Relaxed structures from a DFT study of interstitial H in amorphous In2O3

They can include metastable forms and reference structures, such as a clean host or a free molecule. Learned potentials proposed many of the starting structures, and made any amorphous part.

A periodic cell (HIn72O108, charge -1), relaxed in r2SCAN:
181
Lattice="13.5484 0 0 0 13.5484 0 0 0 13.5484" pbc="T T T"
In 0.563 2.631 0.092
O 5.298 4.651 0.093
In 9.607 6.297 0.103
O 10.906 10.905 0.255
In 3.812 11.298 0.349
In 12.804 6.658 0.601
In 11.242 3.606 0.695
O 9.788 8.221 0.867
O 0.655 11.328 0.88
O 1.152 0.84 0.992
O 12.775 8.73 1.038
O 2.734 9.485 1.114
O 3.233 6.344 1.224
In 4.444 8.164 1.259
O 5.638 11.012 1.318
In 12.299 12.068 1.304
In 6.775 5.425 1.385
In 9.187 10.266 1.377
O 4.549 2.236 1.505
O 11.173 5.629 1.505
In 9.302 0.706 1.564
In 3.76 4.308 1.645
O 8.219 12.456 1.622
O 6.352 7.421 1.737
In 3.058 0.676 1.796
O 12.984 3.063 1.865
O 0.693 6.012 1.877
O 8.645 5.173 2.148
O 11.241 0.037 2.207
O 10.292 2.549 2.172
O 3.074 12.132 2.214
O 7.757 1.951 2.463
In 1.589 10.737 2.738
O 2.255 3.468 2.815
O 5.483 4.554 2.954
In 2.005 7.204 2.95
O 7.782 10.086 3.027
In 6.635 11.95 2.998
In 12.246 9.168 3.061
O 10.449 10.187 3.144
O 5.357 0.034 3.239
In 5.883 2.081 3.226
In 0.378 4.434 3.226
In 11.971 1.733 3.336
In 10.121 6.317 3.276
O 3.849 8.083 3.313
O 13.017 11.217 3.28
In 7.044 8.212 3.46
In 8.897 3.39 3.566
O 0.795 8.848 3.596
O 2.635 0.678 3.886
O 11.849 7.286 3.912
O 8.804 7.555 4.301
In 3.761 12.49 4.288
O 1.561 5.777 4.391
O 5.349 10.91 4.353
O 12.746 3.359 4.545
In 2.764 2.607 4.607
O 2.69 10.62 4.58
O 13.006 0.544 4.692
O 10.039 4.788 4.67
In 9.143 10.657 4.689
O 10.097 1.94 4.934
O 4.799 2.481 4.921
O 7.251 3.668 4.905
O 7.774 12.4 4.892
In 4.328 9.125 5.047
In 5.679 5.175 5.095
O 5.982 7.389 5.055
In 12.406 12.157 5.115
In 1.032 9.495 5.645
O 10.397 12.093 5.587
In 9.184 0.274 5.823
In 11.255 3.697 5.966
O 3.839 4.776 6.048
In 12.2 7.147 5.952
O 0.588 11.449 6.008
O 7.953 9.697 6.118
In 2.348 6.237 6.218
H 0.492 7.21 6.221
In 6.178 11.483 6.173
O 1.611 2.688 6.271
In 8.198 7.5 6.312
O 2.691 8.329 6.309
O 12.465 9.234 6.27
O 4.623 13.061 6.293
In 0.039 1.285 6.527
In 5.5 1.567 6.608
O 7.539 1.235 6.832
In 7.886 3.655 6.897
O 7.141 5.713 6.913
O 5.067 9.79 6.927
O 10.273 7.447 7.043
O 12.162 5.366 7.086
O 12.416 13.095 7.308
O 12.362 2.653 7.542
O 9.781 3.872 7.604
O 6.058 3.326 7.747
In 2.868 3.405 7.779
O 1.725 5.262 7.925
O 1.358 0.304 7.958
O 9.726 0.486 8.049
In 0.496 11.845 8.025
O 7.012 11.971 7.975
In 3.368 13.174 7.989
O 4.015 1.648 8.075
In 11.357 9.206 8.116
In 3.574 8.991 8.232
In 7.805 10.075 8.246
O 2.491 11.097 8.249
O 4.281 6.942 8.434
O 7.775 7.958 8.373
O 9.833 10.611 8.451
In 13.446 4.409 8.591
In 10.609 5.916 8.553
In 10.947 12.431 8.622
In 7.739 0.171 8.794
In 6.254 6.373 8.768
In 10.688 2.371 8.961
O 12.527 10.774 9.001
O 11.954 7.561 9.244
O 1.255 2.932 9.402
O 1.817 8.119 9.445
O 3.675 4.092 9.594
In 5.506 2.995 9.722
O 11.59 4.29 9.686
In 2.703 6.188 9.66
In 0.568 1.005 9.867
O 12.019 1.045 10.002
O 4.202 9.746 10.04
O 3.646 13.015 10.027
O 6.388 1.128 10.064
O 9.186 6.008 10.091
O 9.085 2.541 10.305
O 7.525 9.948 10.34
O 0.819 12.427 10.312
O 6.433 4.816 10.351
O 0.411 5.636 10.398
In 2.767 11.171 10.383
In 0.056 7.759 10.543
In 8.483 7.935 10.488
O 6.408 7.487 10.652
O 8.214 12.875 10.689
O 10.846 12.267 10.791
In 12.706 11.406 11.081
In 2.632 3.157 11.219
O 10.017 9.149 11.208
In 8.418 4.399 11.306
In 9.124 11.081 11.255
In 5.718 9.475 11.375
In 4.888 0.055 11.505
O 4.494 2.236 11.576
In 12.116 4.955 11.554
O 3.427 5.82 11.591
In 8.101 1.188 11.674
O 1.359 1.488 11.77
O 13.039 9.52 11.771
In 11.39 0.663 11.983
In 5.523 6.164 12.041
O 5.249 11.448 12.139
O 2.198 11.03 12.349
O 11.534 6.904 12.44
O 7.512 2.984 12.578
O 10.215 4.516 12.591
O 0.911 7.511 12.649
O 12.181 2.458 12.727
O 12.812 12.846 12.731
O 4.998 8.141 12.829
O 6.417 0.464 12.946
O 7.684 5.944 12.874
In 11.215 8.992 12.935
In 1.385 13.088 12.886
O 8.165 10.535 13.048
O 9.63 0.718 13.051
O 13.446 4.802 13.136
In 1.971 5.805 13.104
In 5.67 2.532 13.301
O 2.41 3.719 13.308
O 3.503 13.363 13.275
In 1.003 9.497 13.37
In 6.852 12.026 13.488

A periodic cell (HIn72O108, charge -1), relaxed in HSE06:
181
Lattice="13.5484 0 0 0 13.5484 0 0 0 13.5484" pbc="T T T"
In 0.568 2.655 0.114
O 5.284 4.669 0.109
In 9.626 6.327 0.073
O 10.921 10.898 0.285
In 3.815 11.305 0.329
In 12.811 6.66 0.631
In 11.22 3.626 0.739
O 9.761 8.253 0.802
O 1.161 0.852 0.944
O 0.644 11.324 0.875
O 12.773 8.733 1.026
O 2.744 9.51 1.042
O 3.078 6.301 1.199
In 4.366 8.1 1.226
O 5.634 11.092 1.316
In 12.301 12.08 1.297
In 6.77 5.417 1.411
In 9.187 10.269 1.379
O 4.547 2.221 1.47
O 11.113 5.657 1.503
In 9.306 0.708 1.576
In 3.739 4.311 1.645
O 8.22 12.473 1.651
In 3.044 0.659 1.76
O 6.265 7.381 1.782
O 12.967 3.064 1.88
O 11.256 0.058 2.198
O 10.27 2.554 2.19
O 8.598 5.128 2.226
O 0.436 6.106 2.163
O 3.059 12.12 2.19
O 7.759 1.921 2.542
O 2.234 3.342 2.715
In 1.584 10.721 2.713
O 5.439 4.543 2.952
In 1.96 7.17 2.994
In 12.229 9.171 3.029
O 7.768 10.049 3.018
In 6.638 11.929 3.013
In 5.851 2.041 3.189
O 3.745 8.147 3.25
O 10.423 10.17 3.153
O 5.364 0.009 3.251
In 0.421 4.376 3.262
In 10.085 6.287 3.302
O 12.999 11.219 3.263
In 11.941 1.754 3.354
In 6.994 8.196 3.48
In 8.871 3.379 3.614
O 0.768 8.854 3.601
O 2.636 0.632 3.843
O 11.7 7.387 3.978
O 1.918 5.558 4.297
O 8.699 7.448 4.324
In 3.77 12.467 4.258
O 5.338 10.886 4.355
In 2.746 2.54 4.549
O 12.739 3.368 4.566
O 2.665 10.631 4.565
O 13.006 0.583 4.699
O 10.057 4.763 4.694
In 9.122 10.666 4.681
O 10.088 1.93 4.949
O 4.777 2.474 4.885
O 7.756 12.358 4.908
O 7.237 3.733 4.956
O 5.824 7.378 4.988
In 4.285 9.099 5.024
In 5.643 5.197 5.074
In 12.395 12.208 5.065
O 10.397 12.118 5.527
In 1.049 9.515 5.628
In 9.166 0.267 5.827
H 0.493 6.895 5.846
In 11.26 3.697 6.001
In 12.21 7.095 5.957
O 0.506 11.433 5.993
O 8.001 9.66 6.125
O 1.642 2.678 6.231
O 3.925 4.807 6.208
In 2.353 6.19 6.189
In 6.13 11.47 6.187
O 2.643 8.293 6.307
O 4.606 13.054 6.279
In 8.306 7.511 6.363
In 0.041 1.307 6.535
O 12.657 9.067 6.457
In 5.514 1.596 6.578
O 7.508 1.159 6.815
In 7.891 3.764 6.919
O 7.168 5.793 6.949
O 4.997 9.79 6.89
O 12.168 5.355 7.149
O 10.33 7.439 7.098
O 12.412 13.119 7.33
O 12.361 2.651 7.558
O 9.784 3.874 7.626
In 2.901 3.423 7.739
O 6.119 3.295 7.771
O 1.354 0.302 7.938
O 1.73 5.261 7.929
O 4.017 1.661 8.014
In 0.485 11.853 7.999
O 7.023 11.94 7.96
In 3.362 13.2 7.966
O 9.712 0.479 8.058
In 3.558 8.993 8.228
In 11.441 9.186 8.184
In 7.888 10.099 8.243
O 2.468 11.115 8.244
O 7.827 7.998 8.402
O 9.907 10.596 8.395
O 4.333 6.991 8.471
In 13.468 4.406 8.637
In 10.655 5.923 8.623
In 10.948 12.439 8.63
In 7.715 0.159 8.774
In 6.291 6.436 8.79
In 10.678 2.379 8.974
O 12.55 10.797 9.014
O 11.978 7.55 9.33
O 1.256 2.897 9.366
O 1.829 8.073 9.442
O 3.666 4.062 9.601
In 2.769 6.178 9.627
In 5.532 3.026 9.73
O 11.622 4.292 9.73
In 0.528 0.992 9.835
O 6.401 1.147 10.049
O 12 1.082 10.037
O 4.182 9.759 10.036
O 3.691 13.013 9.991
O 9.205 6.036 10.126
O 9.109 2.576 10.335
O 6.449 4.851 10.347
O 7.545 9.983 10.337
O 0.812 12.449 10.304
In 2.768 11.204 10.362
O 0.451 5.597 10.469
In 8.519 7.978 10.488
In 0.104 7.731 10.575
O 6.464 7.52 10.68
O 8.24 12.908 10.667
O 10.856 12.267 10.787
In 12.712 11.421 11.08
In 2.612 3.058 11.16
O 10.026 9.191 11.218
In 8.43 4.414 11.32
In 5.716 9.493 11.349
In 9.123 11.118 11.276
In 4.908 0.047 11.487
O 4.493 2.216 11.549
In 12.139 4.927 11.612
O 3.504 5.926 11.553
In 8.109 1.205 11.659
O 1.323 1.461 11.732
O 13.049 9.534 11.764
In 11.409 0.709 12.014
In 5.571 6.197 12.056
O 5.263 11.452 12.137
O 2.18 11.062 12.317
O 7.473 2.993 12.539
O 11.548 6.899 12.467
O 10.222 4.523 12.613
O 12.195 2.525 12.743
O 0.919 7.522 12.661
O 12.805 12.865 12.728
O 5.046 8.162 12.843
In 1.383 13.1 12.848
O 6.423 0.476 12.921
O 7.693 5.926 12.919
In 11.231 9.003 12.93
In 1.988 5.791 12.951
O 9.64 0.768 13.057
O 8.185 10.61 13.064
O 2.395 3.714 13.196
O 13.485 4.85 13.203
In 5.641 2.553 13.265
In 1.001 9.519 13.349
O 3.499 13.36 13.251
In 6.849 12.062 13.507

A periodic cell (HIn72O108, charge -1), relaxed in r2SCAN:
181
Lattice="13.5484 0 0 0 13.5484 0 0 0 13.5484" pbc="T T T"
O 5.309 4.688 0.049
In 0.546 2.593 0.111
In 9.662 6.353 0.138
In 3.907 11.367 0.385
In 12.916 6.62 0.719
O 11.115 10.77 0.677
O 0.779 11.378 0.742
In 11.224 3.647 0.754
O 1.012 0.724 0.928
O 12.927 8.69 1.043
O 9.857 8.267 1.056
O 2.828 9.578 1.147
O 3.055 6.252 1.189
In 12.485 12.286 1.237
In 6.787 5.511 1.338
In 4.272 8.018 1.328
In 9.218 10.377 1.384
O 5.758 11.149 1.361
O 4.595 2.197 1.472
O 11.209 5.644 1.543
In 9.275 0.778 1.579
In 3.77 4.294 1.572
O 8.289 12.496 1.654
In 2.9 0.832 1.799
O 6.244 7.461 1.847
O 12.941 2.961 1.89
O 8.657 5.271 2.117
O 11.205 0.04 2.247
O 10.257 2.588 2.198
O 3.151 12.263 2.225
O 0.53 5.984 2.303
O 7.738 2.032 2.436
O 2.275 3.185 2.49
In 1.692 10.828 2.693
O 5.516 4.566 2.852
In 12.28 9.331 2.931
O 8.052 10.163 3.114
O 13.192 11.4 3.07
In 6.744 11.994 3.053
In 5.871 2.127 3.221
In 0.408 4.163 3.252
In 10.145 6.423 3.263
In 1.751 7.226 3.317
In 11.838 1.703 3.42
O 3.639 7.991 3.406
O 5.531 0.067 3.468
In 8.87 3.49 3.545
In 7.092 8.358 3.458
O 0.768 9.066 3.603
O 2.669 0.795 3.908
O 11.787 7.516 3.887
O 10.858 10.535 3.859
O 8.765 7.549 4.323
O 5.452 10.853 4.339
In 3.82 12.614 4.281
In 2.762 2.808 4.574
O 12.686 3.223 4.61
H 1.622 4.413 4.584
O 10.109 4.845 4.616
O 2.723 10.758 4.635
O 12.719 0.451 4.844
In 12.174 12.024 4.808
O 10.002 1.992 4.945
O 4.782 2.534 4.913
O 7.252 3.772 4.878
In 5.749 5.344 4.923
O 5.944 7.535 4.985
In 9.187 10.729 4.982
O 7.87 12.428 4.976
In 4.344 9.143 5.054
O 0.931 6.653 5.179
O 3.812 4.98 5.491
In 1.098 9.614 5.662
In 12.449 7.011 5.788
In 9.156 0.371 5.931
In 11.215 3.723 5.985
O 0.221 11.439 6.003
O 10.44 12.175 6.106
O 7.909 9.678 6.181
In 6.177 11.491 6.193
O 1.639 2.502 6.281
O 4.673 13.074 6.301
In 2.592 6.307 6.405
In 8.285 7.513 6.353
O 2.715 8.427 6.357
In 13.54 1.227 6.553
In 5.462 1.638 6.598
O 12.892 8.838 6.601
O 7.112 5.787 6.846
O 7.495 1.329 6.892
In 7.822 3.724 6.896
O 5.094 9.812 6.975
O 12.208 5.391 7.073
O 10.328 7.457 7.054
O 12.318 2.676 7.542
O 9.739 3.94 7.598
O 5.969 3.448 7.729
O 1.49 0.245 7.915
In 2.643 3.102 7.946
O 1.753 5.124 7.893
In 0.494 11.82 8.006
O 7.078 11.974 7.973
In 3.439 13.108 7.992
O 12.584 13.381 7.986
O 9.696 0.526 8.113
In 11.427 9.065 8.137
O 4.09 1.597 8.172
In 3.574 8.971 8.243
O 2.464 11.03 8.203
O 4.201 6.828 8.258
In 7.727 10.031 8.303
O 7.764 7.926 8.406
In 10.852 12.303 8.4
O 9.805 10.436 8.531
In 13.408 4.395 8.604
In 10.614 5.938 8.564
In 6.226 6.364 8.732
In 7.718 0.189 8.834
O 12.5 10.715 8.922
In 10.639 2.411 8.973
O 1.104 2.804 9.402
O 11.933 7.491 9.399
O 1.821 8.027 9.427
O 3.551 3.973 9.645
In 2.678 6.08 9.636
In 0.344 0.853 9.736
In 5.466 3.006 9.707
O 11.576 4.355 9.713
O 4.21 9.699 10.039
O 3.747 12.898 10.008
O 6.395 1.169 10.085
O 9.161 6.023 10.095
O 11.944 1.355 10.199
O 9.021 2.609 10.293
O 6.398 4.833 10.335
In 2.753 11.119 10.342
O 0.825 12.336 10.342
O 7.501 9.919 10.404
O 0.477 5.565 10.46
In 8.459 7.923 10.547
O 6.343 7.505 10.613
In 0.089 7.721 10.593
O 10.823 12.296 10.666
O 8.154 12.876 10.739
In 12.628 11.369 10.987
In 2.553 2.892 11.189
In 9.145 11.079 11.155
In 8.414 4.441 11.318
O 9.997 9.124 11.356
In 5.669 9.454 11.438
In 4.909 0.031 11.516
O 3.493 5.94 11.523
O 4.495 2.189 11.575
In 12.133 4.92 11.622
In 8.101 1.236 11.667
O 1.237 1.333 11.687
O 13.052 9.535 11.788
In 11.373 0.73 12.033
In 5.528 6.191 12.025
O 5.321 11.443 12.185
O 2.342 10.954 12.318
O 7.53 3.036 12.607
O 10.211 4.551 12.623
O 11.587 6.903 12.56
O 0.965 7.511 12.652
O 12.739 12.824 12.677
O 12.172 2.559 12.77
In 1.401 12.999 12.779
O 6.444 0.495 12.944
In 2.002 5.739 12.93
O 7.727 6.066 12.863
O 5.016 8.123 12.923
In 11.29 8.992 13.023
O 9.612 0.748 13.07
O 8.33 10.663 13.057
O 2.379 3.635 13.164
O 13.509 4.843 13.232
O 3.481 13.389 13.242
In 5.684 2.543 13.284
In 1.105 9.504 13.341
In 6.943 12.087 13.471

A periodic cell (HIn72O108, charge -1), relaxed in HSE06:
181
Lattice="13.5484 0 0 0 13.5484 0 0 0 13.5484" pbc="T T T"
O 5.316 4.695 0.045
In 0.553 2.622 0.141
In 9.659 6.344 0.161
In 3.891 11.354 0.375
In 12.91 6.624 0.743
O 11.065 10.762 0.674
O 0.753 11.374 0.746
In 11.238 3.655 0.773
O 1.061 0.762 0.901
O 9.814 8.276 1.004
O 3.067 6.244 1.144
O 12.902 8.688 1.07
O 2.814 9.575 1.121
In 12.444 12.24 1.238
In 6.791 5.526 1.34
In 4.26 8.011 1.31
In 9.163 10.348 1.335
O 4.607 2.198 1.441
O 5.739 11.166 1.363
In 9.286 0.769 1.574
In 3.793 4.316 1.58
O 11.201 5.653 1.563
O 8.273 12.501 1.655
In 2.934 0.804 1.762
O 12.953 2.982 1.913
O 6.231 7.468 1.854
O 8.65 5.266 2.135
O 11.218 0.052 2.23
O 10.255 2.587 2.196
O 3.129 12.241 2.206
O 0.537 5.986 2.317
O 7.754 1.993 2.497
O 2.303 3.224 2.487
In 1.669 10.823 2.683
O 5.526 4.582 2.837
In 12.274 9.305 2.974
O 8.071 10.138 3.105
O 13.173 11.387 3.071
In 6.751 11.965 3.06
In 5.858 2.067 3.183
In 0.426 4.167 3.275
In 10.144 6.377 3.304
In 1.732 7.236 3.336
O 5.519 0.027 3.424
In 11.832 1.708 3.43
O 3.604 8.004 3.377
In 7.11 8.335 3.462
In 8.864 3.466 3.566
O 0.755 9.066 3.629
O 2.703 0.783 3.857
O 11.775 7.486 3.919
O 10.902 10.487 3.969
O 8.745 7.49 4.343
O 5.448 10.844 4.342
In 3.822 12.592 4.256
In 2.771 2.764 4.553
O 12.67 3.234 4.608
H 1.641 4.361 4.611
O 10.107 4.805 4.631
O 2.709 10.759 4.612
O 12.727 0.453 4.847
In 12.187 12.027 4.825
O 10.002 1.976 4.947
O 4.797 2.511 4.875
O 7.266 3.834 4.905
In 5.75 5.362 4.893
O 5.908 7.532 4.939
In 4.331 9.13 5.032
In 9.188 10.749 4.993
O 7.856 12.408 4.975
O 0.942 6.602 5.174
O 3.841 5 5.501
In 1.109 9.628 5.672
In 12.486 6.991 5.801
In 9.142 0.373 5.934
In 11.22 3.713 6.003
O 0.211 11.427 6.028
O 10.433 12.214 6.088
O 7.937 9.66 6.179
In 6.147 11.479 6.201
O 1.658 2.458 6.267
O 2.705 8.411 6.349
O 4.655 13.065 6.286
In 2.598 6.293 6.404
In 8.331 7.519 6.382
In 13.529 1.229 6.562
In 5.471 1.657 6.582
O 12.933 8.803 6.613
O 7.476 1.288 6.879
In 7.827 3.788 6.906
O 7.128 5.833 6.888
O 5.051 9.809 6.941
O 12.216 5.388 7.091
O 10.347 7.447 7.09
O 12.312 2.674 7.554
O 9.741 3.935 7.606
O 6.002 3.428 7.73
O 1.479 0.245 7.926
In 2.617 3.084 7.944
O 1.764 5.116 7.896
In 0.497 11.826 8.022
O 7.087 11.958 7.953
In 3.428 13.125 7.975
O 12.583 13.38 7.992
O 9.683 0.528 8.122
O 4.081 1.605 8.122
In 11.472 9.062 8.131
In 3.568 8.977 8.237
O 2.461 11.042 8.214
O 4.22 6.846 8.285
In 7.798 10.05 8.293
O 7.787 7.955 8.424
In 10.851 12.317 8.405
O 9.858 10.436 8.457
In 13.411 4.405 8.626
In 10.634 5.949 8.593
In 7.696 0.184 8.814
In 6.239 6.409 8.752
O 12.522 10.709 8.922
In 10.635 2.412 8.99
O 1.085 2.799 9.392
O 11.95 7.508 9.421
O 1.83 8.007 9.417
O 3.538 3.945 9.642
In 2.698 6.076 9.627
In 0.322 0.848 9.737
In 5.469 3.027 9.697
O 11.588 4.37 9.732
O 4.193 9.696 10.042
O 3.79 12.89 9.977
O 6.402 1.196 10.063
O 9.181 6.044 10.123
O 11.926 1.343 10.218
O 9.041 2.64 10.317
O 6.394 4.854 10.329
In 2.767 11.144 10.342
O 0.811 12.332 10.326
O 7.511 9.944 10.385
O 0.474 5.579 10.464
In 8.478 7.949 10.542
O 6.377 7.519 10.638
In 0.117 7.733 10.587
O 10.82 12.257 10.654
O 8.169 12.905 10.71
In 12.627 11.364 10.978
In 2.54 2.865 11.175
In 9.124 11.107 11.177
In 8.42 4.457 11.333
O 9.974 9.154 11.376
In 5.673 9.468 11.418
In 4.901 0.036 11.508
O 3.497 5.956 11.512
In 8.105 1.247 11.647
O 1.249 1.297 11.648
O 4.485 2.182 11.559
In 12.123 4.98 11.632
O 13.038 9.539 11.797
In 5.526 6.209 12.03
In 11.389 0.746 12.067
O 5.306 11.44 12.187
O 2.309 10.974 12.305
O 7.516 3.033 12.582
O 10.229 4.556 12.644
O 11.574 6.911 12.592
O 0.963 7.525 12.65
O 12.726 12.815 12.685
O 12.19 2.54 12.823
In 1.385 13.006 12.786
O 6.435 0.504 12.913
In 1.997 5.749 12.905
O 7.734 6.043 12.889
O 5.034 8.139 12.918
In 11.28 8.988 13.023
O 8.277 10.704 13.045
O 9.608 0.758 13.063
O 2.34 3.647 13.111
In 5.67 2.565 13.245
O 13.49 4.872 13.235
O 3.481 13.371 13.234
In 1.087 9.514 13.335
In 6.901 12.118 13.492

A periodic cell (HIn72O108, charge -1), relaxed in r2SCAN:
181
Lattice="13.5484 0 0 0 13.5484 0 0 0 13.5484" pbc="T T T"
In 0.532 2.617 0.117
In 9.589 6.309 0.121
O 5.428 4.772 0.173
In 3.925 11.345 0.342
In 11.24 3.625 0.732
In 12.825 6.575 0.7
O 0.77 11.4 0.723
O 1.017 0.751 0.96
O 13.017 8.638 1.029
O 11.181 10.616 0.995
O 9.906 8.171 1.103
O 2.819 9.608 1.105
O 3.105 6.311 1.15
In 4.295 8.087 1.32
O 5.792 11.07 1.264
In 12.487 12.313 1.259
In 9.16 10.228 1.36
O 4.5 2.252 1.549
O 11.153 5.606 1.52
In 9.245 0.72 1.573
In 2.949 0.721 1.703
In 3.672 4.337 1.67
In 6.602 5.677 1.679
O 8.253 12.447 1.663
O 12.973 3.058 1.978
O 8.577 5.3 1.96
O 6.268 7.679 1.952
O 10.209 2.553 2.134
O 0.574 5.896 2.113
O 11.196 0.053 2.22
O 7.586 2.112 2.167
O 3.158 12.215 2.229
In 1.66 10.803 2.656
In 12.225 9.413 2.847
O 5.356 4.627 2.996
In 6.748 11.735 3.03
O 2.27 3.79 3.126
O 13.19 11.45 3.092
In 5.858 1.863 3.199
In 10.091 6.437 3.215
In 1.632 7.239 3.17
O 8.231 10.044 3.178
O 3.49 7.981 3.313
In 11.849 1.752 3.352
In 8.774 3.51 3.359
O 5.538 13.373 3.425
In 0.28 4.354 3.484
O 0.707 9.064 3.644
O 2.809 0.902 3.806
O 11.779 7.514 3.795
In 6.967 8.444 3.789
O 5.693 10.263 4.248
O 11.036 10.39 4.238
O 10.28 4.659 4.312
In 3.747 12.638 4.29
O 8.576 7.249 4.379
O 9.666 1.516 4.584
O 2.772 10.742 4.583
In 3.054 2.778 4.739
O 12.741 0.521 4.757
O 12.662 3.218 4.764
O 7.388 3.857 4.866
O 0.84 6.152 4.875
In 12.126 12.117 4.861
O 5.076 2.373 5.007
O 5.645 7.324 4.955
In 4.197 8.929 5.026
O 7.694 12.136 5.036
In 5.681 5.21 5.061
In 9.215 10.605 5.092
H 9.885 2.05 5.392
In 1.137 9.78 5.65
In 12.42 7.206 5.74
O 3.757 4.665 5.787
O 0.258 11.59 5.972
In 8.725 0.199 6.073
In 11.242 4.091 6.104
O 10.296 12.218 6.125
O 1.633 2.656 6.214
O 7.92 9.428 6.202
In 6.082 11.176 6.185
O 4.632 12.813 6.244
In 2.448 6.171 6.285
O 2.526 8.268 6.287
In 13.468 1.442 6.457
In 8.522 7.198 6.464
In 5.945 1.323 6.587
O 13.154 8.853 6.696
O 9.819 2.68 6.911
In 8.081 3.931 6.865
O 6.817 5.694 6.877
O 10.563 7.834 6.93
O 4.88 9.638 6.904
O 9.569 5.368 7.084
O 12.357 5.614 7.102
O 12.448 2.862 7.613
O 12.426 13.502 7.713
O 4.245 1.61 7.856
O 6.715 2.837 7.894
In 2.754 3.128 7.883
O 1.766 5.154 7.926
In 3.43 13.212 7.938
O 1.458 0.462 7.968
O 6.924 11.62 8.043
In 0.455 12.088 7.955
In 11.573 9.246 8.11
O 9.306 0.299 8.241
In 3.436 8.916 8.238
O 2.374 11.175 8.184
O 4.137 6.841 8.264
In 7.861 9.779 8.332
In 10.799 12.369 8.361
O 7.899 7.705 8.469
In 13.448 4.46 8.648
In 10.73 6.216 8.617
In 6.149 6.404 8.728
O 9.83 10.469 8.654
In 10.676 2.292 8.852
O 12.535 10.925 8.901
In 7.49 13.262 9.093
O 11.982 7.711 9.438
O 1.304 2.982 9.511
O 3.801 3.949 9.479
O 1.866 8.038 9.49
O 11.527 4.401 9.622
In 2.694 6.073 9.63
In 5.645 2.964 9.675
In 0.514 1.08 9.868
O 4.185 9.812 9.941
O 3.731 13.068 9.993
O 12.02 1.302 10.131
O 6.371 1.048 10.18
O 9.377 6.063 10.208
O 9.192 2.539 10.331
O 6.489 4.83 10.285
In 2.77 11.256 10.297
O 0.416 5.644 10.431
O 0.829 12.531 10.441
O 7.517 9.756 10.452
O 6.136 7.483 10.556
In 0.121 7.783 10.621
O 10.771 12.334 10.686
In 8.361 7.756 10.84
In 12.633 11.473 10.979
O 7.998 12.693 11.042
In 9.187 10.951 11.136
In 8.525 4.423 11.202
In 2.749 3.179 11.289
In 5.581 9.443 11.377
In 12.058 5.012 11.537
O 3.399 5.527 11.534
O 10.004 9.05 11.459
In 4.86 0.133 11.594
In 8.092 1.238 11.672
O 4.606 2.324 11.677
O 1.382 1.532 11.798
O 13.039 9.625 11.791
In 11.311 0.729 11.97
In 5.532 6.12 12.031
O 5.295 11.467 12.143
O 2.338 11.006 12.27
O 7.539 3.089 12.485
O 7.835 6.362 12.519
O 11.606 6.915 12.536
O 10.225 4.531 12.619
O 1.042 7.561 12.575
O 12.693 12.849 12.704
O 12.159 2.439 12.838
In 1.362 13.049 12.751
O 4.941 8.068 12.871
O 6.42 0.545 13.04
In 1.942 5.763 13.028
O 9.576 0.71 13.06
O 13.462 4.812 13.131
In 11.332 8.983 13.061
O 8.366 10.61 13.069
In 1.117 9.539 13.295
O 3.46 13.387 13.267
In 5.812 2.619 13.441
O 2.405 3.677 13.444
In 6.993 12.089 13.376
